Relaxed structures: P6/mmm AlB2(0001) on Fm-3m Cu(100)

5 cells of AlB2(0001) on 6 of Cu(100), with [1-100] along [011]; the film is strained by +1.4% and −2.5% in the plane and +0.4% along its normal. The learned potential PET-MAD placed the film on the substrate, for up to three pairs of terminations. DFT then relaxed up to 6 Å on each side of the interface, with the rest of the substrate held and the rest of the film rigid, and the same atoms of each slab alone.

The interface (20 Al, 40 B and 42 Cu atoms), relaxed in r2SCAN+rVV10:
102
Lattice="-5.0479 0 0 -2.5239 -7.5718 0 0 0 38.4" pbc="T T F"
Cu -5.048 -5.049 7.285
Cu -2.524 -5.049 7.285
Cu -5.048 -2.525 7.285
Cu -2.524 -2.525 7.285
Cu -5.048 -0.001 7.285
Cu -2.524 -0.001 7.285
Cu -6.311 -6.311 9.003
Cu -3.787 -6.311 9.003
Cu -3.787 -3.787 9.003
Cu -1.263 -3.787 9.003
Cu -3.787 -1.263 9.003
Cu -1.263 -1.263 9.003
Cu -5.047 -7.571 10.781
Cu -2.523 -7.571 10.781
Cu -5.047 -5.047 10.781
Cu -2.523 -5.047 10.781
Cu -5.047 -2.523 10.781
Cu -2.523 -2.523 10.781
Cu -6.31 -6.31 12.535
Cu -3.786 -6.31 12.535
Cu -3.786 -3.786 12.535
Cu -1.262 -3.786 12.535
Cu -3.786 -1.262 12.535
Cu -1.262 -1.262 12.535
Cu -5.048 -5.048 14.314
Cu -2.524 -5.048 14.313
Cu -5.047 -2.521 14.316
Cu -2.526 -2.517 14.316
Cu -5.047 -0.007 14.316
Cu -2.525 -0.003 14.316
Cu -6.312 -6.317 16.097
Cu -3.785 -6.312 16.089
Cu -3.785 -3.779 16.098
Cu -1.264 -3.784 16.089
Cu -3.786 -1.262 16.126
Cu -1.262 -1.262 16.109
Cu -5.031 -7.561 17.927
Cu -2.539 -7.559 17.927
Cu -5.049 -5.048 17.887
Cu -2.525 -5.048 17.889
Cu -5.066 -2.535 17.927
Cu -2.51 -2.537 17.928
Al -3.788 -5.959 19.794
Al -6.31 -4.13 19.793
Al -1.263 -1.259 19.769
Al -6.31 -7.25 19.945
Al -3.788 -2.834 19.947
B -2.108 -5.8 21.55
B -2.945 -4.287 21.55
B -4.627 -7.315 21.567
B -2.949 -7.316 21.566
B -5.469 -5.8 21.552
B -4.631 -4.287 21.552
B -5.473 -2.772 21.567
B -2.103 -2.771 21.566
B -4.632 -1.257 21.558
B -2.944 -1.257 21.558
Al -6.312 -7.311 23.188
Al -3.788 -5.801 23.177
Al -6.312 -4.286 23.177
Al -3.788 -2.775 23.188
Al -1.265 -1.257 23.184
B -4.635 -7.314 24.823
B -2.942 -7.315 24.823
B -5.465 -5.801 24.823
B -2.111 -5.8 24.823
B -4.635 -4.285 24.823
B -2.941 -4.287 24.823
B -5.465 -2.772 24.823
B -2.111 -2.771 24.823
B -4.635 -1.257 24.823
B -2.942 -1.258 24.823
Al -6.312 -7.316 26.461
Al -3.788 -5.801 26.461
Al -6.312 -4.287 26.461
Al -3.788 -2.773 26.461
Al -1.264 -1.258 26.461
B -4.628 -7.316 28.062
B -2.935 -7.317 28.062
B -5.459 -5.802 28.062
B -2.105 -5.802 28.062
B -4.628 -4.287 28.062
B -2.935 -4.288 28.062
B -5.459 -2.774 28.062
B -2.105 -2.773 28.062
B -4.628 -1.258 28.062
B -2.935 -1.259 28.062
Al -6.309 -7.313 29.804
Al -3.785 -5.799 29.804
Al -6.309 -4.284 29.804
Al -3.785 -2.77 29.804
Al -1.261 -1.256 29.804
B -4.626 -7.312 31.314
B -2.94 -7.312 31.315
B -5.464 -5.798 31.315
B -2.102 -5.798 31.314
B -4.626 -4.284 31.314
B -2.94 -4.284 31.315
B -5.464 -2.769 31.315
B -2.102 -2.769 31.314
B -4.626 -1.255 31.314
B -2.94 -1.255 31.315

The strained slab of P6/mmm AlB2(0001) alone (20 Al and 40 B atoms), relaxed in r2SCAN+rVV10:
60
Lattice="-5.0479 0 0 -2.5239 -7.5718 0 0 0 25.6" pbc="T T F"
Al -6.314 -7.318 7.047
Al -3.791 -5.803 7.047
Al -6.314 -4.289 7.047
Al -3.79 -2.774 7.047
Al -1.266 -1.26 7.047
B -4.636 -7.319 8.808
B -2.948 -7.318 8.808
B -5.471 -5.803 8.808
B -2.111 -5.805 8.808
B -4.636 -4.289 8.808
B -2.947 -4.29 8.808
B -5.471 -2.775 8.808
B -2.111 -2.776 8.808
B -4.635 -1.261 8.808
B -2.947 -1.261 8.808
Al -6.316 -7.318 10.411
Al -3.792 -5.804 10.411
Al -6.316 -4.29 10.411
Al -3.792 -2.775 10.411
Al -1.268 -1.261 10.411
B -4.639 -7.318 12.061
B -2.945 -7.319 12.061
B -5.469 -5.805 12.061
B -2.115 -5.804 12.061
B -4.639 -4.289 12.061
B -2.945 -4.291 12.061
B -5.469 -2.776 12.061
B -2.115 -2.775 12.061
B -4.639 -1.261 12.061
B -2.945 -1.262 12.061
Al -6.315 -7.32 13.698
Al -3.791 -5.805 13.698
Al -6.315 -4.291 13.698
Al -3.791 -2.777 13.698
Al -1.268 -1.262 13.698
B -4.632 -7.32 15.3
B -2.939 -7.321 15.299
B -5.463 -5.806 15.299
B -2.108 -5.805 15.3
B -4.632 -4.291 15.3
B -2.939 -4.292 15.299
B -5.463 -2.777 15.299
B -2.108 -2.777 15.3
B -4.632 -1.262 15.3
B -2.939 -1.263 15.299
Al -6.312 -7.317 17.041
Al -3.788 -5.802 17.041
Al -6.312 -4.288 17.041
Al -3.788 -2.774 17.041
Al -1.264 -1.259 17.041
B -4.63 -7.316 18.552
B -2.944 -7.316 18.552
B -5.468 -5.802 18.552
B -2.106 -5.802 18.552
B -4.63 -4.287 18.552
B -2.944 -4.288 18.552
B -5.468 -2.773 18.552
B -2.106 -2.773 18.552
B -4.63 -1.259 18.552
B -2.944 -1.259 18.552

The interface (20 Al, 40 B and 42 Cu atoms), relaxed in r2SCAN+rVV10:
102
Lattice="-5.0479 0 0 -2.5239 -7.5718 0 0 0 38.4" pbc="T T F"
Cu -5.048 -5.049 7.3
Cu -2.524 -5.049 7.3
Cu -5.048 -2.525 7.3
Cu -2.524 -2.525 7.3
Cu -5.048 -0.001 7.3
Cu -2.524 -0.001 7.3
Cu -6.311 -6.311 9.018
Cu -3.787 -6.311 9.018
Cu -3.787 -3.787 9.018
Cu -1.263 -3.787 9.018
Cu -3.787 -1.263 9.018
Cu -1.263 -1.263 9.018
Cu -5.047 -7.571 10.796
Cu -2.523 -7.571 10.796
Cu -5.047 -5.047 10.796
Cu -2.523 -5.047 10.796
Cu -5.047 -2.523 10.796
Cu -2.523 -2.523 10.796
Cu -6.31 -6.31 12.55
Cu -3.786 -6.31 12.55
Cu -3.786 -3.786 12.55
Cu -1.262 -3.786 12.55
Cu -3.786 -1.262 12.55
Cu -1.262 -1.262 12.55
Cu -2.526 -7.565 14.326
Cu -5.05 -5.052 14.325
Cu -2.525 -5.043 14.332
Cu -5.052 -2.521 14.323
Cu -2.524 -2.526 14.335
Cu -2.523 -0.006 14.331
Cu -6.306 -6.312 16.114
Cu -3.789 -6.306 16.115
Cu -6.295 -3.787 16.119
Cu -3.808 -3.783 16.111
Cu -3.804 -1.262 16.109
Cu -1.25 -1.261 16.12
Cu -2.539 -2.523 17.833
Cu -2.526 -5.046 17.861
Cu -5.044 -0.001 17.942
Cu -2.525 -0.001 17.881
Cu -5.045 -5.045 17.969
Cu -5.056 -2.522 18.019
B -6.217 -7.012 19.747
B -6.223 -3.975 19.727
B -1.174 -0.934 19.73
B -4.532 -6.989 19.808
B -3.692 -5.474 19.753
B -2.007 -5.493 19.814
B -4.536 -3.964 19.783
B -3.686 -2.459 19.766
B -2.004 -2.455 19.821
B -4.535 -0.953 19.787
Al -2.856 -7.003 21.242
Al -5.38 -5.482 21.245
Al -2.858 -3.973 21.239
Al -5.379 -2.457 21.25
Al -2.858 -0.941 21.24
B -6.209 -6.998 22.941
B -4.519 -6.999 22.94
B -3.686 -5.486 22.94
B -1.995 -5.487 22.938
B -6.21 -3.97 22.942
B -4.519 -3.971 22.943
B -3.686 -2.456 22.94
B -1.996 -2.457 22.938
B -4.519 -0.943 22.942
B -1.162 -0.942 22.942
Al -2.837 -7.002 24.557
Al -5.361 -5.487 24.557
Al -2.837 -3.973 24.557
Al -5.361 -2.458 24.557
Al -2.837 -0.944 24.557
B -6.208 -7 26.196
B -4.514 -7.001 26.196
B -3.684 -5.486 26.196
B -1.99 -5.487 26.196
B -6.208 -3.971 26.196
B -4.514 -3.972 26.196
B -3.684 -2.457 26.196
B -1.99 -2.458 26.196
B -4.514 -0.944 26.196
B -1.16 -0.943 26.196
Al -2.839 -6.999 27.823
Al -5.363 -5.484 27.823
Al -2.839 -3.97 27.823
Al -5.363 -2.456 27.823
Al -2.839 -0.941 27.823
B -6.203 -7.001 29.417
B -4.512 -7.001 29.417
B -3.68 -5.486 29.417
B -1.988 -5.487 29.417
B -6.203 -3.972 29.417
B -4.512 -3.973 29.417
B -3.68 -2.458 29.417
B -1.988 -2.458 29.417
B -4.512 -0.944 29.417
B -1.155 -0.943 29.417
Al -2.832 -6.998 31.206
Al -5.356 -5.484 31.206
Al -2.832 -3.969 31.206
Al -5.356 -2.455 31.206
Al -2.832 -0.941 31.206

The strained slab of P6/mmm AlB2(0001) alone (20 Al and 40 B atoms), relaxed in r2SCAN+rVV10:
60
Lattice="-5.0479 0 0 -2.5239 -7.5718 0 0 0 25.6" pbc="T T F"
B -6.241 -7.01 7.068
B -4.513 -6.999 7.068
B -3.717 -5.496 7.068
B -1.988 -5.485 7.068
B -6.241 -3.981 7.068
B -4.513 -3.97 7.068
B -3.718 -2.467 7.068
B -1.989 -2.456 7.068
B -1.194 -0.953 7.068
B -4.513 -0.942 7.068
Al -2.853 -7.004 8.549
Al -5.377 -5.49 8.549
Al -2.853 -3.975 8.549
Al -5.377 -2.461 8.549
Al -2.853 -0.947 8.549
B -6.22 -7 10.305
B -4.532 -7.002 10.305
B -3.696 -5.486 10.305
B -2.008 -5.487 10.305
B -6.22 -3.971 10.305
B -4.531 -3.973 10.305
B -3.696 -2.457 10.305
B -2.008 -2.459 10.305
B -4.532 -0.944 10.305
B -1.172 -0.943 10.305
Al -2.852 -7 11.903
Al -5.376 -5.485 11.903
Al -2.852 -3.971 11.903
Al -5.376 -2.457 11.903
Al -2.852 -0.942 11.903
B -6.224 -6.998 13.542
B -4.53 -6.999 13.542
B -3.7 -5.484 13.542
B -2.006 -5.485 13.542
B -6.224 -3.969 13.542
B -4.53 -3.971 13.542
B -3.7 -2.455 13.542
B -2.006 -2.456 13.542
B -4.53 -0.942 13.542
B -1.176 -0.941 13.542
Al -2.854 -6.997 15.168
Al -5.378 -5.483 15.168
Al -2.854 -3.968 15.168
Al -5.378 -2.454 15.168
Al -2.854 -0.94 15.168
B -6.219 -6.999 16.762
B -4.527 -6.999 16.763
B -3.695 -5.485 16.762
B -2.004 -5.485 16.763
B -6.219 -3.97 16.762
B -4.527 -3.971 16.763
B -3.695 -2.456 16.762
B -2.003 -2.456 16.763
B -4.527 -0.942 16.763
B -1.171 -0.941 16.762
Al -2.848 -6.996 18.551
Al -5.372 -5.482 18.551
Al -2.848 -3.968 18.551
Al -5.372 -2.453 18.551
Al -2.848 -0.939 18.551
